Relaxed structures from a DFT study of SiCl4 adsorbed on a free monolayer of WSe2

They can include metastable forms and reference structures, such as a clean host or a free molecule. Learned potentials proposed many of the starting structures, and made any amorphous part.

A slab (Cl4Se32SiW16), relaxed in r2SCAN+rVV10 with the first atom held:
53
Lattice="13.1999 0 0 -6.5999 11.4314 0 0 0 24" pbc="T T F"
Se 1.65 0.953 5
Se 4.95 0.952 5
Se 8.249 0.952 5
Se 11.55 0.952 4.999
Se 0 3.81 5
Se 3.3 3.81 5
Se 6.599 3.81 5
Se 9.9 3.81 4.999
Se -1.65 6.668 5.001
Se 1.65 6.668 5
Se 4.95 6.668 5.001
Se 8.249 6.668 5
Se -3.3 9.526 5
Se 0 9.525 5
Se 3.299 9.525 5
Se 6.6 9.525 5
W 0 1.905 6.664
W 3.3 1.905 6.665
W 6.6 1.905 6.664
W 9.899 1.905 6.664
W -1.65 4.762 6.665
W 1.65 4.763 6.664
W 4.95 4.762 6.666
W 8.249 4.763 6.663
W -3.301 7.62 6.665
W 0 7.62 6.665
W 3.3 7.62 6.665
W 6.6 7.621 6.665
W -4.95 10.478 6.664
W -1.65 10.478 6.665
W 1.65 10.478 6.664
W 4.95 10.478 6.663
Se 1.65 0.952 8.329
Se 4.95 0.953 8.329
Se 8.249 0.952 8.328
Se 11.55 0.951 8.326
Se 0.001 3.81 8.328
Se 3.299 3.81 8.33
Se 6.601 3.81 8.33
Se 9.899 3.81 8.328
Se -1.65 6.668 8.329
Se 1.65 6.667 8.33
Se 4.95 6.668 8.33
Se 8.25 6.667 8.33
Se -3.301 9.526 8.329
Se 0 9.526 8.329
Se 3.3 9.527 8.33
Se 6.599 9.527 8.329
Cl -0.004 1.867 11.664
Cl 9.89 1.87 11.657
Cl -1.654 4.731 11.68
Si 11.543 2.818 12.34
Cl 11.538 2.804 14.361

A slab (Cl4Se32SiW16), relaxed in r2SCAN+rVV10 with the first atom held:
53
Lattice="13.1999 0 0 -6.5999 11.4314 0 0 0 24" pbc="T T F"
Se 1.65 0.953 5
Se 4.952 0.951 5.001
Se 8.252 0.951 5.002
Se 11.551 0.951 5.001
Se 0.001 3.81 5.003
Se 3.302 3.81 5.001
Se 6.604 3.809 5.001
Se 9.903 3.81 5.002
Se -1.648 6.668 5.002
Se 1.652 6.666 5.002
Se 4.952 6.668 5.001
Se 8.251 6.667 5.002
Se -3.299 9.526 5.001
Se 0.002 9.525 5.002
Se 3.301 9.523 5.001
Se 6.603 9.525 5.001
W 0.001 1.903 6.667
W 3.301 1.903 6.664
W 6.602 1.904 6.666
W 9.901 1.904 6.665
W -1.649 4.763 6.667
W 1.653 4.762 6.667
W 4.954 4.762 6.664
W 8.253 4.761 6.667
W -3.299 7.621 6.665
W 0.003 7.619 6.666
W 3.301 7.619 6.667
W 6.602 7.62 6.667
W -4.949 10.48 6.666
W -1.648 10.478 6.666
W 1.652 10.477 6.666
W 4.951 10.476 6.664
Se 11.549 0.948 8.327
Se 1.651 0.953 8.333
Se 4.951 0.952 8.33
Se 8.252 0.952 8.331
Se 0.001 3.809 8.329
Se 3.306 3.808 8.326
Se 6.602 3.809 8.33
Se 9.903 3.809 8.334
Se -1.649 6.67 8.329
Se 1.651 6.666 8.334
Se 4.952 6.666 8.331
Se 8.252 6.667 8.331
Se -3.299 9.526 8.33
Se 0.002 9.525 8.331
Se 3.302 9.525 8.331
Se 6.602 9.526 8.33
Cl -0.52 1.976 11.715
Cl 1.878 4.251 11.697
Cl -1.289 5.188 11.753
Si 0.035 3.799 12.395
Cl 0.073 3.78 14.416

A slab (Cl4Se32SiW16), relaxed in r2SCAN+rVV10 with the first atom held:
53
Lattice="13.1999 0 0 -6.5999 11.4314 0 0 0 24" pbc="T T F"
Se 1.65 0.953 5
Se 4.951 0.954 4.999
Se 8.251 0.953 4.999
Se 11.551 0.953 5
Se 0.001 3.811 4.999
Se 3.3 3.812 4.999
Se 6.601 3.811 4.999
Se 9.901 3.811 4.999
Se -1.65 6.67 4.999
Se 1.651 6.67 4.999
Se 4.951 6.67 5.001
Se 8.25 6.67 5
Se -3.3 9.527 5
Se 0.001 9.527 4.999
Se 3.301 9.527 5
Se 6.601 9.527 5.002
W 0.001 1.906 6.665
W 3.3 1.906 6.663
W 6.601 1.906 6.664
W 9.901 1.906 6.664
W -1.649 4.764 6.663
W 1.65 4.764 6.663
W 4.95 4.764 6.663
W 8.251 4.764 6.663
W -3.3 7.622 6.665
W 0.001 7.622 6.663
W 3.301 7.622 6.665
W 6.601 7.622 6.666
W -4.949 10.48 6.666
W -1.649 10.479 6.663
W 1.651 10.479 6.663
W 4.95 10.48 6.666
Se 1.651 0.955 8.33
Se 4.949 0.953 8.326
Se 8.252 0.953 8.327
Se 11.55 0.955 8.33
Se 0.001 3.812 8.328
Se 3.299 3.812 8.328
Se 6.601 3.813 8.326
Se 9.902 3.812 8.328
Se -1.649 6.669 8.328
Se 1.65 6.669 8.329
Se 4.95 6.668 8.33
Se 8.251 6.668 8.33
Se -3.298 9.527 8.33
Se 0 9.526 8.328
Se 3.299 9.527 8.33
Se 6.601 9.527 8.331
Cl 6.594 0.003 11.706
Cl 4.952 2.871 11.691
Cl 8.257 2.86 11.693
Si 6.601 1.915 12.37
Cl 6.6 1.926 14.391
